Relaxed structures from a DFT study of interstitial H near the interface of SiO2 on Si0.75Ge0.25(001) strained to Si

They can include metastable forms and reference structures, such as a clean host or a free molecule. Learned potentials proposed many of the starting structures, and made any amorphous part.

A periodic cell (Ge20H7O69Si113, charge +1), relaxed in r2SCAN:
209
Lattice="10.8886 0 0 0 10.8886 0 0.5327 0.1803 30.2467" pbc="T T T"
O 8.323 2.661 0.234
O 2.815 8.172 0.187
Si 1.264 1.248 0.639
Si 4.445 4.043 0.63
Si 1.656 7.08 0.581
Si 3.961 9.296 0.569
Si 7.243 1.492 0.667
Si 7.438 7.342 0.719
Si 9.118 9.079 0.712
Si 9.448 3.743 0.761
Si 2.841 5.385 1.833
Si 2.823 0.017 1.921
Si 8.318 5.49 1.926
Si 5.585 8.177 1.927
Si 0.084 8.193 1.96
Si 0.064 2.594 2.135
Si 5.699 2.688 2.054
Si 8.289 10.822 2.09
Si 4.206 6.759 3.229
Si 4.204 1.36 3.297
Si 1.507 4.054 3.282
Si 9.689 6.779 3.339
Si 1.475 9.542 3.3
Si 7.004 4.113 3.351
Si 6.849 9.525 3.386
Si 9.617 1.276 3.468
Si 2.869 8.156 4.646
Si 2.873 2.736 4.695
Ge 0.142 5.394 4.736
Ge 5.544 5.427 4.721
Si 8.295 8.161 4.702
Si 8.315 2.741 4.773
Ge 0.125 10.809 4.816
Ge 5.501 10.884 4.78
Ge 1.512 1.378 6.127
Ge 6.925 1.39 6.148
Si 4.193 4.064 6.121
Ge 1.529 6.816 6.104
Ge 6.94 6.818 6.126
Si 4.153 9.482 6.125
Si 9.668 4.05 6.156
Si 9.611 9.466 6.16
Si 5.548 2.748 7.54
Si 2.87 5.432 7.53
Si 8.307 5.417 7.518
Si 11.007 8.144 7.524
Si 5.54 8.176 7.526
Si 2.843 10.86 7.529
Si 8.291 10.873 7.538
Si 11.014 2.714 7.554
Si 4.18 1.377 8.853
Si 9.632 1.362 8.901
Si 1.514 4.06 8.878
Si 6.947 4.075 8.884
Si 4.198 6.818 8.897
Si 9.648 6.787 8.866
Si 1.475 9.506 8.875
Si 6.913 9.524 8.879
Si 8.29 8.155 10.223
Si 2.88 2.732 10.275
Si 8.294 2.74 10.295
Ge 5.572 5.433 10.293
Ge 11.005 5.402 10.27
Si 2.845 8.191 10.279
Ge 5.523 10.907 10.267
Ge 10.993 10.855 10.296
Si 9.589 9.473 11.64
Ge 1.526 1.369 11.674
Ge 6.881 1.418 11.697
Si 4.215 4.066 11.688
Si 9.65 4.065 11.695
Ge 1.506 6.79 11.672
Ge 6.97 6.83 11.695
Si 4.159 9.566 11.673
Si 10.929 8.106 13.015
Si 5.55 8.239 13.005
Si 8.216 10.826 12.988
Si 11.033 2.72 13.055
Si 2.907 5.431 13.073
Si 8.331 5.432 13.105
Si 2.854 10.905 13.139
Si 5.533 2.786 13.172
Si 9.592 1.298 14.247
Si 1.413 9.437 14.315
Si 1.546 4.063 14.408
Si 4.258 6.888 14.371
Si 6.871 9.539 14.43
Si 6.969 4.144 14.512
Si 9.637 6.806 14.504
Si 4.177 1.423 14.558
Si 10.89 10.765 15.59
Si 8.37 2.659 15.713
Si 2.799 8.165 15.702
Ge 11.084 5.418 15.827
Si 8.26 8.233 15.808
Si 3.024 2.985 15.948
Ge 5.767 5.763 15.853
Ge 5.569 10.924 15.916
O 1.062 0.921 16.273
Si 10.073 3.626 16.993
Si 4.208 4.614 17.091
Si 1.808 6.588 17.133
Si 3.94 9.622 17.097
Si 9.414 9.77 17.102
Si 7.288 1.175 17.168
O 2.319 2.634 17.436
Si 0.81 2.014 17.452
Ge 6.923 7.213 17.504
O 3.022 5.614 17.64
O 8.36 10.915 17.641
H 2.992 10.559 17.76
O 5.018 3.984 18.342
H 9.642 3.999 18.349
O 1.103 7.239 18.436
O 9.998 8.98 18.403
O 6.798 2.032 18.455
Si 5.318 8.6 18.64
O 11.201 1.218 18.756
Si 6.324 3.435 19.121
O 7.55 4.506 19.098
O 9.589 6.435 19.146
Si 10.629 7.692 19.178
Si 8.009 6.053 19.361
O 5.898 9.919 19.43
O 4.752 7.562 19.771
Si 10.938 1.269 20.361
O 5.867 3.172 20.619
O 9.348 1.23 20.705
O 11.024 8.163 20.661
O 0.725 2.637 20.858
O 7.716 6.397 20.913
Si 5.625 10.48 20.948
O 4.651 0.873 21.007
O 0.71 10.797 20.952
O 3.294 3.062 21.271
Si 4.551 7.731 21.392
Si 4.742 2.414 21.502
O 7.045 10.95 21.513
Si 10.921 9.476 21.615
O 1.589 5.011 21.66
O 3.033 7.306 21.73
O 4.882 9.279 21.74
Si 8.591 0.312 21.836
Si 1.798 3.393 21.804
O 9.343 9.765 21.839
O 5.546 6.781 22.218
Si 7.038 6.192 22.39
Si 2.324 6.123 22.585
O 6.975 4.629 22.798
O 5.265 2.582 23.022
O 0.773 9.2 23.003
O 8.728 1.039 23.248
O 1.518 2.835 23.288
O 3.481 5.32 23.381
O 7.832 6.991 23.529
O 1.32 6.743 23.676
Si 6.261 3.592 23.827
H 1.981 3.209 24.046
Si 0.666 8.126 24.205
H 6.321 9.299 24.377
O 10.037 7.842 24.584
Si 8.157 1.341 24.734
O 7.338 2.745 24.656
O 5.388 4.448 24.893
Si 3.94 5.148 24.912
Si 8.581 7.27 24.943
O 7.278 0.183 25.346
O 2.805 4.156 25.535
O 1.437 8.717 25.473
O 9.486 1.592 25.628
O 8.765 5.82 25.7
O 3.988 6.538 25.697
Si 6.711 9.534 25.816
O 7.858 8.309 25.923
O 5.234 8.837 26.3
H 2.943 10.546 26.356
O 0.796 2.744 26.466
Si 4.41 7.612 26.847
Si 2.13 9.397 26.756
Si 10.177 2.302 26.866
Si 2.086 3.602 26.862
Si 8.967 5.232 27.182
O 9.358 3.655 27.261
O 3.029 8.233 27.468
O 6.907 10.119 27.509
O 3.127 2.642 27.629
O 5.37 4.082 27.7
O 1.693 4.854 27.811
O 0.983 9.94 27.78
O 10.185 6.064 27.914
O 5.353 1.393 27.979
O 7.603 5.447 28.027
O 5.227 6.739 27.969
O 10.293 1.229 28.101
Si 4.599 2.771 28.262
Si 6.035 5.41 28.363
Si 6.192 11.018 28.576
Si 0.581 5.546 28.741
Si 10.938 10.788 28.764
O 9.832 9.774 29.413
H 7.679 7.313 29.533
O 5.135 10.146 29.502
O 7.227 0.853 29.646
O 1.329 6.736 29.551
O 10.923 4.436 29.796
H 2.327 2.367 29.899
O 4.423 3.066 29.867
O 5.893 5.255 29.999
O 0.881 0.332 30.103

A periodic cell (Ge20H7O69Si113, charge -1), relaxed in r2SCAN:
209
Lattice="10.8886 0 0 0 10.8886 0 0.5327 0.1803 30.2467" pbc="T T T"
O 8.321 2.693 0.239
O 2.833 8.168 0.181
Si 1.254 1.247 0.65
Si 1.658 7.099 0.623
Si 4.002 9.252 0.621
Si 7.231 1.541 0.707
Si 4.436 4.063 0.744
Si 9.127 9.095 0.723
Si 9.452 3.763 0.784
Si 7.446 7.359 0.759
Si 2.842 0.017 1.894
Si 2.839 5.422 1.866
Si 8.332 5.502 1.938
Si 0.093 8.21 1.965
Si 5.595 8.162 1.988
Si 0.063 2.601 2.138
Si 5.699 2.693 2.104
Si 8.278 10.838 2.066
Si 4.201 1.35 3.324
Si 1.512 4.057 3.3
Si 4.211 6.759 3.294
Si 1.489 9.557 3.313
Si 7.018 4.13 3.385
Si 9.701 6.792 3.356
Si 6.863 9.541 3.409
Si 9.616 1.274 3.478
Si 2.879 2.739 4.694
Ge 0.146 5.398 4.739
Ge 5.551 5.418 4.743
Si 2.873 8.174 4.651
Si 8.308 8.173 4.699
Si 8.329 2.744 4.766
Ge 0.133 10.821 4.806
Ge 5.505 10.881 4.791
Ge 1.519 1.386 6.136
Si 4.197 4.055 6.143
Ge 1.537 6.824 6.113
Ge 6.952 6.828 6.134
Si 4.157 9.484 6.147
Ge 6.935 1.399 6.154
Si 9.674 4.05 6.167
Si 9.626 9.47 6.165
Si 0.135 2.718 7.546
Si 5.556 2.742 7.537
Si 2.876 5.435 7.52
Si 8.312 5.421 7.507
Si 11.01 8.146 7.514
Si 5.551 8.177 7.522
Si 2.846 10.868 7.521
Si 8.301 10.875 7.522
Si 4.19 1.372 8.859
Si 9.643 1.36 8.897
Si 1.522 4.062 8.88
Si 6.955 4.075 8.882
Si 4.209 6.816 8.896
Si 9.656 6.786 8.866
Si 1.481 9.507 8.872
Si 6.926 9.527 8.877
Si 8.301 8.156 10.207
Si 2.89 2.734 10.258
Si 8.306 2.739 10.271
Ge 5.58 5.428 10.276
Ge 11.01 5.398 10.253
Si 2.855 8.193 10.255
Ge 5.532 10.902 10.252
Ge 10.998 10.852 10.28
Si 9.601 9.468 11.634
Ge 1.536 1.366 11.663
Ge 6.899 1.413 11.682
Si 4.226 4.063 11.682
Si 9.659 4.059 11.684
Ge 1.517 6.789 11.654
Ge 6.979 6.825 11.682
Si 4.17 9.559 11.661
Si 11.04 2.717 13.029
Si 2.916 5.434 13.047
Si 10.943 8.098 12.993
Si 5.556 8.23 12.979
Si 8.229 10.823 12.97
Si 5.55 2.779 13.145
Si 8.339 5.425 13.081
Si 2.864 10.897 13.113
Si 9.607 1.292 14.237
Si 1.426 9.426 14.299
Si 1.555 4.063 14.381
Si 4.265 6.886 14.358
Si 6.88 9.525 14.403
Si 4.196 1.412 14.532
Si 6.982 4.136 14.495
Si 9.65 6.795 14.483
Si 10.907 10.756 15.562
Si 8.38 2.653 15.698
Si 2.809 8.161 15.696
Ge 11.096 5.411 15.805
Ge 5.775 5.753 15.826
Si 8.271 8.22 15.776
Si 3.046 2.984 15.892
Ge 5.58 10.908 15.885
O 1.096 0.889 16.259
Si 10.1 3.606 16.968
Si 7.297 1.151 17.132
Si 4.213 4.606 17.054
Si 1.815 6.577 17.118
Si 3.964 9.612 17.094
Si 9.426 9.755 17.062
Si 0.851 2.006 17.409
O 2.354 2.63 17.394
Ge 6.935 7.197 17.476
O 3.03 5.601 17.629
O 8.376 10.9 17.618
H 3.028 10.548 17.775
O 5.01 3.954 18.311
H 9.702 3.967 18.34
O 6.778 1.979 18.433
O 1.11 7.213 18.439
O 10.005 8.96 18.37
Si 5.35 8.584 18.628
O 0.4 1.224 18.74
O 7.559 4.449 19.02
Si 6.319 3.396 19.072
O 9.59 6.417 19.141
Si 10.626 7.678 19.155
Si 8.009 6 19.304
O 5.957 9.886 19.441
O 4.775 7.56 19.777
Si 10.958 1.277 20.323
O 9.352 1.22 20.583
O 5.867 3.147 20.583
O 10.999 8.173 20.642
O 0.699 2.648 20.876
O 7.692 6.261 20.869
Si 5.661 10.47 20.94
O 0.71 10.808 20.949
O 4.646 0.838 20.963
O 3.28 3.039 21.189
Si 4.724 2.388 21.444
Si 4.593 7.716 21.396
O 7.051 11.01 21.527
Si 10.903 9.487 21.596
O 1.619 5.019 21.657
O 3.066 7.321 21.749
Si 8.615 0.373 21.779
Si 1.811 3.396 21.783
O 4.964 9.256 21.763
O 9.331 9.805 21.822
O 5.57 6.735 22.213
Si 7.047 6.09 22.357
Si 2.34 6.137 22.591
O 6.955 4.545 22.835
O 5.192 2.552 22.979
O 0.745 9.2 22.988
O 8.834 1.206 23.123
O 1.582 2.838 23.275
O 3.495 5.337 23.389
O 7.914 6.905 23.427
O 1.306 6.755 23.658
Si 6.211 3.493 23.835
H 2.01 3.245 24.037
Si 0.645 8.135 24.201
Si 8.254 1.28 24.648
O 10.019 7.865 24.605
O 7.217 2.55 24.65
O 5.353 4.357 24.909
Si 3.95 5.149 24.923
Si 8.541 7.286 24.877
H 5.561 10.037 24.964
O 7.694 10.774 25.095
O 2.765 4.215 25.538
O 1.434 8.731 25.454
O 9.508 1.719 25.571
O 7.654 8.348 25.646
O 8.734 5.885 25.72
O 4.071 6.548 25.682
Si 6.629 9.655 25.924
H 3.003 10.483 26.364
O 0.763 2.828 26.493
O 5.472 8.602 26.707
Si 2.133 9.372 26.76
Si 10.147 2.362 26.872
Si 2.039 3.706 26.882
Si 4.41 7.496 26.978
Si 8.919 5.29 27.206
O 9.306 3.706 27.274
O 6.898 10.451 27.409
O 2.995 8.175 27.452
O 3.073 2.779 27.678
O 5.504 3.901 27.803
O 1.625 4.985 27.77
O 0.986 9.965 27.755
O 7.532 5.534 27.999
O 10.117 6.121 27.965
O 10.267 1.231 28.054
O 4.957 6.464 28.125
O 5.055 1.286 28.185
Si 4.509 2.768 28.391
Si 6.014 5.302 28.46
Si 6.14 0.178 28.655
Si 0.534 5.607 28.777
Si 10.924 10.801 28.751
O 9.827 9.779 29.397
O 7.175 0.978 29.639
O 1.294 6.776 29.593
H 7.647 7.33 29.58
O 5.309 9.98 29.551
O 10.914 4.447 29.788
H 2.277 2.36 29.888
O 4.305 3.156 29.959
O 0.86 0.351 30.082
O 5.991 5.163 30.091

A periodic cell (Ge20H7O69Si113, charge +1), relaxed in r2SCAN:
209
Lattice="10.8886 0 0 0 10.8886 0 0.5327 0.1803 30.2467" pbc="T T T"
O 2.827 8.22 0.133
O 8.342 2.732 0.238
Si 4.413 4.135 0.648
Si 1.669 7.128 0.587
Si 3.947 9.343 0.619
Si 1.3 1.302 0.712
Si 9.151 9.126 0.747
Si 7.266 1.591 0.764
Si 9.459 3.805 0.82
Si 7.465 7.402 0.756
Si 2.824 5.443 1.843
Si 5.592 8.229 1.933
Si 2.843 0.06 1.967
Si 8.338 5.547 1.958
Si 0.108 8.226 1.959
Si 5.695 2.786 2.054
Si 8.305 10.873 2.093
Si 0.067 2.641 2.166
Si 4.23 1.421 3.326
Si 1.517 4.097 3.316
Si 4.218 6.801 3.253
Si 1.484 9.574 3.337
Si 7.016 4.173 3.39
Si 9.716 6.826 3.37
Si 6.864 9.573 3.403
Si 9.633 1.304 3.508
Si 2.883 8.193 4.649
Si 2.89 2.781 4.706
Ge 5.549 5.469 4.736
Si 8.311 8.207 4.702
Ge 5.523 0.04 4.788
Si 8.326 2.777 4.772
Ge 0.153 5.433 4.757
Ge 0.139 10.844 4.833
Ge 1.535 1.414 6.145
Si 4.207 4.098 6.15
Ge 1.551 6.854 6.126
Ge 6.96 6.859 6.139
Si 4.168 9.518 6.137
Ge 6.948 1.429 6.17
Si 9.676 4.078 6.174
Si 9.624 9.497 6.182
Si 5.563 2.775 7.543
Si 8.317 5.447 7.516
Si 2.884 5.464 7.535
Si 5.558 8.21 7.522
Si 11.018 8.172 7.525
Si 2.858 10.891 7.527
Si 8.307 10.903 7.54
Si 0.14 2.742 7.552
Si 4.2 1.397 8.866
Si 9.653 1.385 8.912
Si 1.528 4.085 8.888
Si 6.964 4.099 8.895
Si 4.219 6.846 8.905
Si 9.665 6.807 8.876
Si 1.492 9.53 8.883
Si 6.93 9.551 8.889
Si 8.308 8.177 10.215
Si 2.895 2.753 10.266
Si 8.314 2.76 10.288
Ge 11.016 5.417 10.266
Ge 5.585 5.452 10.286
Si 2.864 8.215 10.271
Ge 5.537 10.923 10.265
Ge 11.008 10.874 10.292
Si 9.609 9.485 11.641
Ge 1.548 1.383 11.676
Ge 6.905 1.427 11.697
Si 4.231 4.081 11.69
Si 9.672 4.075 11.702
Ge 1.527 6.804 11.668
Ge 6.989 6.844 11.693
Si 4.178 9.58 11.681
Si 11.054 2.727 13.048
Si 10.951 8.115 13.002
Si 5.568 8.246 12.996
Si 8.239 10.836 12.983
Si 2.921 5.442 13.066
Si 8.348 5.442 13.091
Si 2.87 10.916 13.134
Si 5.547 2.791 13.156
Si 9.622 1.295 14.251
Si 1.428 9.442 14.315
Si 1.571 4.063 14.411
Si 4.273 6.898 14.37
Si 6.893 9.539 14.424
Si 6.992 4.138 14.494
Si 9.665 6.806 14.492
Si 4.195 1.433 14.56
Si 10.909 10.76 15.592
Si 8.388 2.659 15.699
Si 2.805 8.165 15.705
Ge 11.101 5.415 15.817
Ge 5.768 5.73 15.83
Si 8.298 8.235 15.794
Ge 5.597 10.933 15.9
Si 3.037 2.981 15.955
O 1.086 0.896 16.309
Si 10.083 3.625 16.988
Si 7.316 1.172 17.149
Si 4.215 4.611 17.097
Si 1.817 6.577 17.128
Si 3.965 9.63 17.081
Si 9.431 9.766 17.106
Si 0.822 2.014 17.449
O 2.328 2.634 17.461
Ge 6.952 7.176 17.462
O 3.039 5.62 17.67
O 8.378 10.912 17.668
H 3.058 10.539 17.837
H 9.645 3.999 18.348
O 5.023 4.007 18.386
O 9.995 8.975 18.443
O 6.817 2.026 18.458
O 1.098 7.199 18.458
Si 5.366 8.569 18.559
O 0.343 1.208 18.776
Si 6.324 3.411 19.121
O 7.543 4.492 19.22
Si 10.634 7.681 19.185
O 9.576 6.437 19.262
Si 7.989 6.057 19.359
O 5.957 9.828 19.468
O 4.759 7.52 19.724
Si 10.94 1.225 20.354
O 5.852 3.085 20.625
O 9.351 1.162 20.719
O 11.066 8.136 20.684
O 0.681 2.595 20.919
O 7.639 6.421 20.954
Si 5.684 10.39 20.958
O 0.729 10.776 20.994
O 4.665 0.748 21.061
O 3.28 2.954 21.281
Si 4.508 7.701 21.287
Si 4.736 2.311 21.485
Si 10.963 9.438 21.636
O 7.069 10.87 21.594
O 1.615 4.923 21.733
O 3.02 7.257 21.705
Si 1.796 3.29 21.834
O 5.001 9.143 21.792
Si 8.626 0.253 21.857
O 9.388 9.715 21.914
O 5.412 6.551 22.193
Si 7.057 6.091 22.407
Si 2.3 6.093 22.581
H 4.704 5.966 22.739
O 6.983 4.548 22.856
O 5.23 2.516 23.021
O 0.831 9.144 23.031
O 8.757 1.001 23.275
O 1.548 2.743 23.327
O 3.609 5.396 23.351
O 7.614 6.993 23.611
O 1.369 6.69 23.726
Si 6.229 3.479 23.851
H 1.973 3.144 24.091
Si 0.64 8.064 24.212
O 9.979 7.718 24.389
Si 8.125 1.215 24.739
O 7.247 2.583 24.702
O 5.364 4.382 24.886
Si 8.556 7.238 24.934
Si 3.953 5.142 24.957
O 7.201 10.818 25.129
O 2.732 4.239 25.491
O 4.08 6.595 25.605
O 1.269 8.587 25.58
O 8.701 5.83 25.725
O 9.352 1.435 25.759
O 7.968 8.4 25.893
O 5.449 8.858 25.956
H 2.773 10.58 26.002
Si 6.892 9.593 26.158
O 0.763 2.728 26.375
Si 4.557 7.713 26.698
Si 2.11 9.454 26.669
Si 2.034 3.607 26.835
Si 10.166 2.263 26.881
O 9.35 3.635 27.188
Si 8.971 5.215 27.212
O 3.239 8.44 27.282
O 3.141 2.672 27.531
O 5.281 4.222 27.641
O 6.937 10.235 27.643
O 1.644 4.842 27.781
O 5.416 6.895 27.802
O 1.099 10.017 27.79
O 10.195 6.062 27.879
O 5.388 1.502 27.96
O 7.608 5.399 28.047
O 10.367 1.241 28.121
Si 4.58 2.873 28.245
Si 6.033 5.492 28.353
Si 6.16 0.282 28.722
Si 0.585 5.576 28.768
Si 11.021 10.809 28.823
O 9.91 9.782 29.407
O 1.385 6.776 29.491
O 5.104 10.235 29.516
H 7.717 7.358 29.564
O 7.232 0.977 29.696
O 4.415 3.168 29.825
O 10.913 4.487 29.808
H 2.349 2.404 29.942
O 5.789 5.389 29.951
O 0.956 0.366 30.13

A periodic cell (Ge20H7O69Si113, charge +1), relaxed in r2SCAN:
209
Lattice="10.8886 0 0 0 10.8886 0 0.5327 0.1803 30.2467" pbc="T T T"
O 2.809 8.207 0.133
O 8.327 2.722 0.237
Si 4.398 4.132 0.644
Si 1.65 7.117 0.592
Si 3.928 9.325 0.634
Si 1.292 1.285 0.712
Si 9.145 9.112 0.744
Si 7.251 1.583 0.767
Si 9.442 3.791 0.831
Si 7.454 7.387 0.758
Si 2.805 5.429 1.844
Si 5.58 8.212 1.938
Si 2.83 0.048 1.977
Si 8.325 5.535 1.966
Si 0.096 8.215 1.968
Si 5.683 2.786 2.054
Si 8.292 10.861 2.089
Si 0.05 2.619 2.168
Si 4.22 1.414 3.326
Si 1.502 4.079 3.316
Si 4.204 6.786 3.256
Si 1.471 9.563 3.346
Si 7.004 4.163 3.398
Si 9.704 6.815 3.376
Si 6.854 9.56 3.403
Si 9.616 1.289 3.513
Si 2.879 2.77 4.708
Ge 5.535 5.458 4.741
Si 2.873 8.181 4.653
Si 8.299 8.197 4.707
Ge 5.514 0.032 4.788
Si 8.315 2.765 4.777
Ge 0.143 5.419 4.759
Ge 0.125 10.833 4.839
Ge 1.524 1.404 6.148
Ge 1.541 6.842 6.128
Ge 6.948 6.849 6.142
Si 4.159 9.509 6.137
Ge 6.936 1.418 6.174
Si 4.195 4.087 6.154
Si 9.666 4.067 6.178
Si 9.613 9.486 6.188
Si 5.553 2.765 7.547
Si 8.307 5.438 7.518
Si 2.874 5.454 7.539
Si 5.548 8.202 7.525
Si 11.009 8.162 7.528
Si 2.849 10.881 7.529
Si 8.298 10.894 7.545
Si 11.02 2.733 7.556
Si 4.19 1.388 8.869
Si 9.644 1.376 8.915
Si 1.52 4.075 8.892
Si 6.955 4.091 8.898
Si 4.211 6.838 8.908
Si 9.657 6.797 8.879
Si 1.483 9.521 8.886
Si 6.921 9.542 8.892
Si 8.301 8.169 10.217
Si 2.887 2.745 10.269
Si 8.306 2.753 10.29
Ge 5.578 5.445 10.29
Ge 11.009 5.408 10.269
Si 2.856 8.207 10.273
Ge 5.529 10.916 10.267
Ge 11.001 10.866 10.295
Si 9.602 9.477 11.644
Ge 1.54 1.377 11.68
Ge 6.898 1.419 11.7
Si 4.225 4.073 11.693
Si 9.664 4.068 11.704
Ge 1.521 6.795 11.67
Ge 6.985 6.836 11.695
Si 4.172 9.573 11.682
Si 10.944 8.105 13.004
Si 5.565 8.242 12.996
Si 8.232 10.829 12.985
Si 11.046 2.723 13.052
Si 2.916 5.435 13.069
Si 8.344 5.436 13.095
Si 2.865 10.909 13.135
Si 5.544 2.785 13.158
Si 9.613 1.291 14.254
Si 1.424 9.433 14.312
Si 1.563 4.06 14.414
Si 4.274 6.892 14.368
Si 6.888 9.534 14.428
Si 6.989 4.132 14.499
Si 9.66 6.799 14.499
Si 4.191 1.425 14.56
Si 10.907 10.754 15.586
Si 8.383 2.653 15.708
Si 2.81 8.161 15.698
Ge 11.099 5.412 15.828
Ge 5.772 5.73 15.832
Si 8.292 8.23 15.799
Si 3.033 2.974 15.95
Ge 5.591 10.928 15.905
O 1.089 0.89 16.295
Si 10.088 3.613 16.992
Si 4.213 4.605 17.084
Si 1.827 6.579 17.125
Si 3.962 9.622 17.083
Si 9.431 9.765 17.104
Si 7.309 1.165 17.159
Si 0.825 2 17.444
O 2.33 2.622 17.457
Ge 6.945 7.181 17.475
O 3.041 5.613 17.663
O 8.377 10.908 17.668
H 3.045 10.533 17.825
O 5.026 3.989 18.363
H 9.659 3.973 18.358
O 10.002 8.977 18.437
O 6.813 2.01 18.476
O 1.127 7.227 18.452
Si 5.348 8.563 18.58
O 0.341 1.181 18.763
Si 6.325 3.412 19.112
O 7.552 4.484 19.185
O 9.611 6.423 19.204
Si 10.652 7.684 19.171
Si 8.032 6.037 19.34
O 5.951 9.834 19.463
O 4.747 7.531 19.737
Si 10.935 1.215 20.341
O 5.851 3.141 20.628
O 9.342 1.145 20.702
O 11.045 8.13 20.682
O 0.67 2.587 20.894
O 4.685 0.787 21.03
O 7.785 6.336 20.98
Si 5.661 10.396 20.951
O 0.718 10.769 20.994
O 3.264 2.946 21.272
Si 4.53 7.677 21.325
Si 4.733 2.343 21.472
O 1.595 4.947 21.614
Si 10.954 9.432 21.632
O 7.059 10.842 21.602
O 3.026 7.261 21.716
Si 8.613 0.249 21.844
Si 1.777 3.326 21.793
O 4.954 9.177 21.789
O 9.378 9.711 21.929
O 5.502 6.665 22.171
Si 6.956 6.03 22.303
Si 2.335 6.044 22.534
O 7.05 4.563 22.92
O 5.248 2.531 23.006
O 0.811 9.137 23.035
O 8.738 1.011 23.259
O 1.495 2.826 23.301
O 3.496 5.231 23.319
O 1.357 6.649 23.664
O 7.487 7.073 23.683
H 6.806 7.768 23.742
Si 6.22 3.488 23.867
H 1.952 3.229 24.046
Si 0.651 8.004 24.165
O 9.965 7.637 24.31
Si 8.124 1.221 24.727
O 7.231 2.575 24.719
O 5.357 4.387 24.891
Si 3.921 5.124 24.868
Si 8.627 7.237 25.038
O 7.22 10.802 25.128
O 2.753 4.227 25.538
O 4.064 6.602 25.496
O 1.204 8.502 25.58
O 9.356 1.423 25.744
O 8.681 5.803 25.739
O 8.034 8.427 25.927
O 5.52 8.789 25.87
H 2.675 10.544 25.882
Si 6.905 9.601 26.172
O 0.753 2.729 26.383
Si 4.556 7.677 26.607
Si 2.076 9.418 26.608
Si 2.033 3.597 26.848
Si 10.168 2.237 26.877
O 9.326 3.597 27.199
Si 8.953 5.168 27.241
O 3.27 8.46 27.191
O 3.108 2.639 27.569
O 5.267 4.18 27.639
O 5.396 6.856 27.725
O 6.902 10.211 27.656
O 1.632 4.827 27.803
O 1.101 9.979 27.765
O 10.176 6.034 27.877
O 5.361 1.472 27.962
O 7.582 5.376 28.047
O 10.366 1.201 28.105
Si 4.557 2.845 28.254
Si 5.997 5.467 28.33
Si 6.134 0.27 28.74
Si 0.572 5.562 28.778
Si 11.034 10.776 28.807
O 9.922 9.754 29.401
O 1.358 6.775 29.494
O 5.087 10.22 29.533
H 7.707 7.336 29.566
O 7.217 0.968 29.696
O 4.417 3.144 29.836
O 10.89 4.481 29.818
O 5.74 5.398 29.927
H 2.344 2.408 29.964
O 0.979 0.344 30.102
